Relaxed structures from a DFT study of randomly placed Al vacancies in TiAl (P4/mmm); 11.8 per 100 lattice sites, or 24% of the Al sites

They can include metastable forms, forms that only their symmetry keeps from distorting, and reference structures, such as a clean host or a free molecule. Many lattices were held, and may come from another functional. Learned potentials proposed many of the starting structures, and made any amorphous part.

A periodic cell (78 Al and 102 Ti atoms), relaxed in PBEsol with the lattice free:
180
Lattice="0.4937 12.3205 -6.4341 -14.6189 -3.4276 -2.8531 -5.9531 9.0665 9.7644" pbc="T T T"
Al -6.066 9.687 -6.982
Ti -11.935 6.387 -6.873
Al -8.626 10.386 -6.65
Al -14.619 5.969 -6.451
Al -14.108 8.696 -6.393
Al -11.328 9.044 -6.388
Al -11.045 11.663 -6.015
Al -13.779 12.017 -5.642
Ti -7.567 8.159 -5.158
Ti -4.576 8.183 -5.195
Ti -1.665 11.155 -5.203
Ti -13.47 1.723 -5.02
Ti -12.92 4.535 -4.898
Ti -10.284 7.109 -4.883
Ti -4.456 10.923 -4.806
Ti -9.994 4.129 -4.607
Ti -15.549 10.365 -4.45
Ti -7.157 10.835 -4.505
Ti -12.925 7.227 -4.375
Ti -12.567 10.039 -4.267
Ti -9.101 12.669 -4.255
Ti -15.635 7.386 -4.227
Ti -6.679 13.641 -4.228
Ti -6.968 3.808 -4.135
Ti -9.749 9.924 -4.148
Ti -11.771 13.113 -3.855
Al -2.925 6.704 -3.522
Al -12.046 0.164 -3.387
Al -5.946 6.458 -3.398
Al -8.581 5.93 -3.284
Al -2.766 9.36 -3.299
Ti -14.97 -0.262 -3.22
Al -11.73 2.771 -3.042
Al -5.622 9.25 -2.979
Al -2.752 12.216 -2.967
Al -14.413 2.821 -2.791
Al -11.426 5.615 -2.76
Al -17.439 11.973 -2.8
Al -13.954 11.994 -2.731
Al -14.193 14.803 -2.681
Al -17.088 14.787 -2.621
Al -5.626 11.862 -2.522
Al -11.404 15.361 -2.512
Al -14.157 5.642 -2.397
Al -10.985 8.253 -2.426
Ti -8.075 8.332 -2.288
Al -13.678 8.717 -2.244
Ti -10.835 -1.695 -2.123
Ti -7.633 2.062 -2.134
Al -8.357 11.099 -2.051
Ti -11.456 10.977 -1.982
Ti -4.435 14.172 -1.985
Ti -4.906 1.882 -1.848
Ti -9.665 3.84 -1.755
Ti -4.441 4.733 -1.775
Ti -1.567 5.131 -1.825
Ti -1.221 7.899 -1.559
Ti -7.34 13.908 -1.625
Ti -13.409 -1.485 -1.476
Ti -9.952 13.274 -1.496
Ti -7.159 4.982 -1.359
Ti -15.942 7.588 -1.372
Ti -15.658 10.324 -1.429
Ti -10.184 1.031 -1.281
Ti -4.52 7.602 -1.243
Ti -12.973 1.235 -1.114
Ti -3.852 10.432 -1.084
Ti -15.76 1.091 -1.002
Ti -12.411 13.623 -0.826
Ti -15.602 3.901 -0.673
Ti -12.634 3.998 -0.689
Ti -9.46 6.493 -0.688
Ti -15.828 12.903 -0.731
Ti -18.236 10.646 -0.568
Al -2.747 0.811 -0.522
Ti -9.667 16 -0.548
Ti -12.228 6.799 -0.391
Ti -6.283 9.791 -0.381
Al -6.582 0.131 -0.279
Al -0.198 0.219 -0.146
Ti -9.659 9.272 -0.144
Al -2.882 12.66 -0.143
Al -13.627 11.35 -0.005
Al -5.529 12.511 0.043
Al -14.48 15.229 0.027
Al -6.067 2.997 0.121
Ti -3.273 3.389 0.183
Al -17.228 15.044 0.199
Al -5.592 15.192 0.172
Al -2.737 6.223 0.326
Al -8.783 2.649 0.417
Al -17.376 5.798 0.378
Al -14.678 6.072 0.53
Al -14.218 8.725 0.457
Al -2.503 8.896 0.488
Al -8.272 11.682 0.55
Ti -7.369 7.62 0.569
Ti -14.15 18.143 0.572
Al -5.327 5.609 0.664
Al -11.037 11.691 0.665
Al -17.67 17.503 0.825
Al -14.14 2.348 1.026
Ti -17.031 8.444 0.972
Al -7.979 14.263 1.003
Al -10.726 4.811 1.122
Ti -16.01 10.895 1.224
Ti -7.381 16.919 1.19
Al -8.064 5.048 1.438
Ti -10.619 14.273 1.374
Ti -4.515 1.25 1.472
Ti -4.791 8.184 1.584
Ti -18.592 13.062 1.589
Ti -12.497 16.226 1.57
Ti -4.644 17.188 1.623
Ti -13.276 13.469 1.686
Ti -1.609 1.741 1.815
Ti -19.182 10.178 1.828
Ti -4.147 10.986 1.76
Ti -16.341 1.068 1.924
Ti -7.052 19.652 1.882
Ti -9.856 17.139 1.989
Ti -16.184 4.025 2.077
Ti -13.192 4.53 2.115
Ti -9.57 7.291 2.127
Ti -12.379 9.856 2.133
Ti -16.006 13.634 2.11
Ti -12.419 7.203 2.292
Ti -15.405 16.561 2.256
Ti -6.846 9.746 2.355
Ti -9.55 19.871 2.405
Ti -9.607 10.016 2.586
Ti -6.031 3.585 2.697
Ti -6.317 12.444 2.677
Al -3.364 3.356 2.973
Al -3.345 6.057 2.953
Ti -9.412 3.029 3.059
Al -17.63 6.201 3.13
Al -15.002 6.253 3.102
Al -6.27 6.381 3.061
Al -14.879 9.004 3.105
Al -8.97 12.636 3.079
Al -6.065 15.283 3.069
Al -11.581 12.217 3.295
Al -14.409 11.704 3.385
Al -17.303 11.632 3.497
Al -8.837 15.212 3.511
Al -17.655 8.941 3.622
Al -5.242 18.916 3.663
Al -14.239 14.73 3.828
Al -11.701 14.93 3.758
Al -10.914 5.494 3.882
Ti -7.652 17.543 3.985
Ti -10.704 8.234 4.429
Ti -7.856 8.2 4.37
Ti -5.008 10.692 4.391
Ti -7.803 4.594 4.524
Ti -4.59 7.798 4.724
Ti -7.754 10.858 4.698
Ti -13.322 7.495 4.832
Ti -19.228 4.267 4.895
Ti -4.812 4.735 4.911
Ti -13.58 4.756 4.908
Ti -12.93 10.127 4.961
Ti -16.47 4.751 5.091
Ti -7.317 13.569 5.078
Ti -16.016 7.496 5.186
Ti -10.423 10.901 5.228
Ti -18.821 7.008 5.385
Ti -10.045 13.525 5.376
Ti -15.609 10.389 5.597
Al -6.147 15.807 5.94
Al -6.467 6.44 6.108
Al -9.239 6.436 6.195
Al -11.846 6.023 6.549
Al -6.323 9.336 6.546
Al -9.037 9.112 6.699
Al -5.908 12.001 6.688
Al -11.767 8.7 6.912
Al -14.372 8.551 7.172
Al -8.536 11.886 7.181

A periodic cell (78 Al and 102 Ti atoms), relaxed in PBEsol with the lattice free:
180
Lattice="-0.163 9.0825 -9.1552 -15.7921 -2.9134 -3.1616 -6.3131 12.0882 6.0313" pbc="T T T"
Ti -14.13 7.651 -10.68
Al -16.373 6.161 -9.434
Ti -12.021 6.271 -9.338
Al -6.341 8.982 -9.331
Al -16.132 9.272 -9.261
Al -9.151 6.036 -9.249
Al -3.44 9.309 -9.179
Al -9.538 8.678 -9.104
Al -12.25 9.072 -9.068
Al -0.594 9.264 -8.85
Ti -10.404 11.224 -8.543
Ti -18.39 10.394 -8.314
Ti -14.391 7.618 -8.06
Ti -14.34 4.847 -8.024
Ti -2.25 7.297 -7.901
Ti -14.124 10.609 -7.794
Ti -14.474 13.48 -7.795
Ti -17.49 13.882 -7.769
Ti -8.091 10.369 -7.629
Ti -4.866 7.507 -7.525
Ti -17.533 7.593 -7.493
Ti -7.398 4.861 -7.163
Ti -20.137 14.025 -7.17
Ti -4.583 13.073 -7.139
Ti -2.674 11.024 -7.033
Ti -7.748 7.658 -6.884
Al -10.077 5.992 -6.813
Al -10.243 8.915 -6.733
Al -12.347 12.327 -6.665
Ti -5.749 9.746 -6.614
Al -12.343 3.532 -6.505
Al -16.194 11.834 -6.506
Al -12.769 15.105 -6.531
Al -9.489 3.322 -6.371
Al -12.716 6.175 -6.286
Ti -15.829 9.151 -6.269
Al -0.324 6.187 -6.209
Al -15.727 15.355 -6.163
Al -12.94 8.815 -6.059
Al -18.855 12.004 -6.132
Al -9.477 12.347 -6.15
Al -6.891 12.242 -6.023
Ti -8.472 14.984 -5.995
Al -15.557 6.467 -5.944
Al -18.835 9.261 -5.895
Al -18.344 15.851 -5.853
Al -3.357 6.08 -5.665
Al -3.343 8.777 -5.675
Ti -14.798 4.015 -5.449
Ti -14.916 1.212 -5.086
Ti -11.196 10.647 -5.013
Ti -11.06 16.461 -4.975
Ti -11.144 1.675 -4.941
Ti -8.289 9.904 -4.926
Ti -14.159 10.928 -4.904
Ti -14.195 13.596 -4.869
Ti -5.425 14.318 -4.901
Ti -5.819 7.366 -4.814
Ti -4.486 11.268 -4.783
Ti -8.392 5.652 -4.729
Ti -17.337 13.601 -4.713
Ti -20.621 16.99 -4.725
Ti -17.564 4.72 -4.566
Ti -10.664 7.59 -4.555
Ti -11.339 13.794 -4.632
Ti -17.607 7.471 -4.466
Ti -20.34 14.004 -4.54
Ti -11.076 4.697 -4.333
Ti -17.217 10.598 -4.273
Ti -13.759 16.207 -4.271
Ti -1.362 4.528 -4.146
Ti -5.725 4.836 -4.094
Ti -1.33 7.437 -4.031
Al -8.746 17.457 -3.976
Al -13.07 2.935 -3.677
Al -8.884 0.681 -3.624
Al -15.351 8.785 -3.609
Al -12.819 0.157 -3.493
Al -9.011 3.253 -3.523
Al -12.934 6.393 -3.546
Al -6.17 9.515 -3.416
Ti -9.499 12.309 -3.382
Al -6.757 12.34 -3.396
Al -9.39 15.016 -3.364
Al -15.535 6.07 -3.281
Ti -6.702 15.379 -3.278
Ti -15.957 15.46 -3.297
Al -12.639 9.128 -3.248
Al -18.638 15.605 -3.19
Al -12.832 18.41 -3.22
Al -15.671 3.038 -3.083
Al -19.278 11.946 -3.08
Al -3.585 6.174 -2.977
Al -3.607 8.924 -3.016
Ti -19.271 9.171 -3.004
Al -15.582 12.347 -3.042
Al -15.89 0.047 -2.872
Al -3.595 3.239 -2.925
Al -12.368 11.927 -2.912
Al -6.485 18.117 -2.943
Ti -8.161 7.731 -2.792
Al -10.031 9.672 -2.831
Ti -6.358 2.839 -2.687
Ti -10.696 -0.775 -2.126
Ti -11.082 1.981 -2.137
Al -7.586 5.239 -2.007
Ti -13.917 14.215 -2.044
Ti -10.944 16.96 -1.978
Ti -5.032 13.601 -1.874
Ti -17.674 1.767 -1.798
Ti -1.338 1.854 -1.793
Ti -13.91 4.557 -1.779
Ti -17.362 4.803 -1.786
Ti -10.84 7.184 -1.801
Ti -17.503 13.586 -1.81
Ti -17.199 7.798 -1.745
Ti -20.558 14.081 -1.664
Ti -14.473 10.422 -1.602
Ti -17.178 10.615 -1.572
Ti -7.763 10.662 -1.599
Ti -11.249 14.115 -1.634
Ti -1.76 4.788 -1.466
Ti -5.63 7.512 -1.511
Ti -14.136 7.711 -1.499
Ti -13.956 1.545 -1.438
Ti -5.016 10.719 -1.408
Ti -8.273 16.539 -1.411
Ti -10.096 4.445 -1.266
Ti -8.328 13.628 -1.257
Ti -8.258 1.775 -1.171
Ti -5.155 4.728 -1.073
Al -21.486 11.3 -0.939
Ti -10.147 11.647 -0.771
Al -12.235 9.397 -0.511
Al -9.459 9.124 -0.267
Al -15.399 12.599 -0.269
Al -3.302 2.919 -0.25
Al -15.933 2.973 -0.161
Al -15.615 6.012 -0.245
Al -19.103 6.378 -0.234
Al -18.985 9.237 -0.168
Al -19.117 12.034 -0.234
Al -12.77 12.167 -0.21
Al -6.325 15.235 -0.157
Al -12.343 3.359 -0.125
Al -12.538 5.994 -0.1
Al -3.598 6.392 0.149
Al -6.294 12.453 0.137
Al -5.853 2.459 0.196
Ti -8.363 6.767 0.174
Al -3.696 9.129 0.288
Al -10.046 15.599 0.329
Al -6.518 9.109 0.53
Ti -13.174 14.791 0.561
Ti -7.919 4.102 0.679
Ti -16.9 7.96 1.024
Ti -17.08 10.856 1.142
Ti -14.143 7.768 1.236
Ti -10.907 13.374 1.231
Ti -11.02 7.719 1.319
Ti -14.304 10.44 1.276
Ti -8.336 11.098 1.348
Ti -10.361 5.121 1.351
Al -6.043 6.181 1.387
Ti -20.772 10.355 1.498
Ti -8.205 13.833 1.501
Ti -20.449 7.689 1.643
Ti -11.047 10.579 1.691
Ti -5.656 11.228 2.377
Al -8.814 8.667 2.573
Al -3.484 6.551 2.818
Al -18.553 9.344 2.919
Ti -12.573 12.345 3.021
Al -12.714 9.01 3.092
Ti -15.809 8.921 3.24
Ti -6.144 8.396 3.404
Al -9.806 12.487 3.397
Ti -14.21 10.848 4.08
Ti -7.659 10.861 4.233
Ti -10.597 10.17 4.537

A periodic cell (78 Al and 102 Ti atoms), relaxed in PBEsol with the lattice free:
180
Lattice="11.8649 8.8798 -3.3986 -6.0576 11.8696 6.5029 8.9157 -3.1333 9.8648" pbc="T T T"
Ti 10.495 9.864 -2.095
Ti 10.643 7.038 -1.703
Al 8.423 11.205 -0.983
Al 8.475 5.781 -0.41
Al 5.754 5.853 -0.304
Al 9.017 8.687 -0.172
Al 5.62 3.18 0.093
Al 11.801 8.599 0.235
Ti 11.173 11.51 0.211
Ti 1.568 3.486 0.714
Ti 7.33 12.88 1.091
Ti 10.248 4.263 1.425
Ti 7.202 7.491 1.403
Ti 7.337 10.222 1.399
Ti 4.591 10.26 1.434
Ti 1.123 1.127 1.641
Ti 4.581 7.504 1.553
Ti 13.569 10.155 1.573
Ti 9.831 6.888 1.734
Ti 7.244 4.872 1.894
Ti 1.825 7.274 1.96
Ti 13.721 7.287 2.022
Ti 4.208 4.884 2.068
Ti 5.358 17.177 2.466
Al 5.655 2.5 2.645
Al 8.341 2.551 2.595
Al 8.695 14.596 2.72
Al 0.19 5.172 2.814
Al 9.142 11.783 2.809
Al 2.963 2.556 2.874
Al 11.859 11.678 2.974
Al 3.277 14.894 3.029
Al 2.918 -0.349 3.065
Al 8.961 9.026 3.099
Al 5.97 14.56 3.094
Al 11.739 8.883 3.164
Al 5.98 11.83 3.236
Al 3.28 11.867 3.238
Al 11.638 5.845 3.272
Al -2.527 5.52 3.432
Al 5.96 9 3.497
Al 3.163 9.047 3.601
Ti 14.955 8.874 3.718
Al 0.272 9.101 3.681
Ti 9.503 4.531 4.046
Ti 15.581 6.297 3.992
Ti 7.222 19.248 4.007
Ti 7.437 6.757 4.071
Ti 4.476 6.722 4.225
Ti 0.738 15.713 4.201
Ti 10.29 16.018 4.318
Ti 7.41 16.408 4.335
Ti 6.985 4.036 4.549
Ti 1.416 13.309 4.548
Ti 1.717 4.102 4.633
Ti 1.548 6.89 4.597
Ti 4.388 4.028 4.699
Ti 10.382 13.278 4.732
Ti 7.082 1.216 4.784
Ti 4.406 1.22 4.894
Ti 13.301 4.426 4.912
Ti -2.183 8.073 4.91
Ti 7.582 13.277 4.9
Ti 4.56 -1.549 4.999
Ti 13.156 7.247 4.952
Ti 7.735 10.475 4.976
Ti 4.526 16.169 5.043
Ti 9.992 7.711 5.075
Ti 10.447 10.51 5.098
Ti 13.372 10.491 5.146
Ti 4.536 13.407 5.096
Ti -1.43 11.012 5.183
Ti 4.657 10.724 5.348
Ti 1.741 10.779 5.287
Ti -0.479 5.414 5.601
Ti 17.503 7.837 6.027
Al 11.355 2.844 6.058
Al 11.269 5.564 6.092
Al 3.179 8.508 6.222
Al 6.046 8.52 6.174
Al 0.165 8.561 6.239
Al 8.67 2.865 6.31
Al 8.603 5.656 6.267
Al 8.842 17.703 6.296
Al 8.728 -0.196 6.44
Al 5.869 5.724 6.394
Al 3.158 5.764 6.438
Al 2.417 14.867 6.434
Al 11.715 14.913 6.418
Al 14.999 5.811 6.494
Al 8.979 14.969 6.524
Al 15.212 3.142 6.628
Ti 14.849 8.575 6.551
Al 5.785 2.824 6.678
Al 17.536 5.174 6.673
Al 6.123 17.727 6.686
Al 3.061 2.814 6.754
Al 11.804 8.928 6.791
Al 12.047 12.295 6.755
Al 6.268 14.856 6.758
Al 5.88 -0.126 6.868
Al 9.141 12.074 6.903
Al 6.487 11.846 7.026
Ti 0.824 12.584 7.091
Al 8.974 9.363 7.202
Ti -2.155 12.889 7.314
Ti -1.817 9.982 7.503
Ti 13.004 4.08 7.764
Ti 13.015 6.824 7.794
Ti 4.285 13.07 7.844
Ti 12.973 1.259 7.944
Ti 1.273 4.584 7.915
Ti 1.581 9.904 8.014
Ti 4.496 10.119 8.046
Ti 10.167 1.368 8.088
Ti 10.158 7.093 8.119
Ti 7.462 7.224 8.129
Ti 10.147 4.237 8.177
Ti 13.585 10.469 8.173
Ti 16.196 10.548 8.237
Ti 7.383 4.339 8.284
Ti 4.592 7.316 8.272
Ti 7.437 1.466 8.373
Ti 1.803 7.224 8.412
Ti 10.469 16.519 8.366
Ti 4.332 4.469 8.573
Ti 10.635 13.744 8.616
Ti 7.724 16.478 8.574
Ti 10.988 10.823 8.663
Ti 7.844 13.791 8.69
Ti 4.555 1.56 8.788
Al 8.443 -0.953 8.976
Ti 15.031 5.572 9.204
Al 14.725 8.322 9.269
Al -0.39 11.59 9.294
Al 2.418 11.846 9.281
Al -0.29 8.755 9.53
Al 11.873 8.552 9.581
Al 8.689 11.496 9.602
Al 14.588 14.836 9.75
Al 11.78 2.745 9.842
Al 11.836 5.572 9.755
Al 5.994 11.822 9.796
Ti 12.791 12.653 9.809
Al 5.648 14.775 9.784
Ti 8.996 8.747 9.986
Al 6.24 8.884 10.022
Al 8.984 2.811 10.134
Al 6.113 5.825 10.077
Al 8.859 5.844 10.128
Al 12.211 17.971 10.225
Al 6.141 3.095 10.321
Al 2.465 5.129 10.515
Al 12.04 15.243 10.533
Al 9.389 15.305 10.467
Ti 15.631 12.26 10.56
Ti 3.925 10.159 10.784
Ti 13.463 10.226 10.971
Ti 3.844 13.139 10.986
Ti 7.354 0.683 11.051
Ti 4.085 7.298 11.115
Ti 1.234 10.256 11.156
Ti 10.391 12.983 11.262
Ti 10.545 10.249 11.391
Ti 10.652 7.168 11.544
Ti 1.278 7.506 11.507
Ti 7.502 13.413 11.585
Ti 7.712 10.65 11.823
Ti 7.807 4.306 12.066
Ti 14.134 16.866 12.128
Ti 5.088 4.847 12.313
Ti 6.969 6.818 12.321
Al 5.401 11.673 12.741
Al 5.669 9.016 12.792
Al 8.936 8.586 12.881
Al 3.027 8.955 13.11
Al 11.716 14.382 13.233
Ti 4.785 6.887 14.489
Ti 7.456 10.47 14.451
Ti 4.744 9.636 15.36
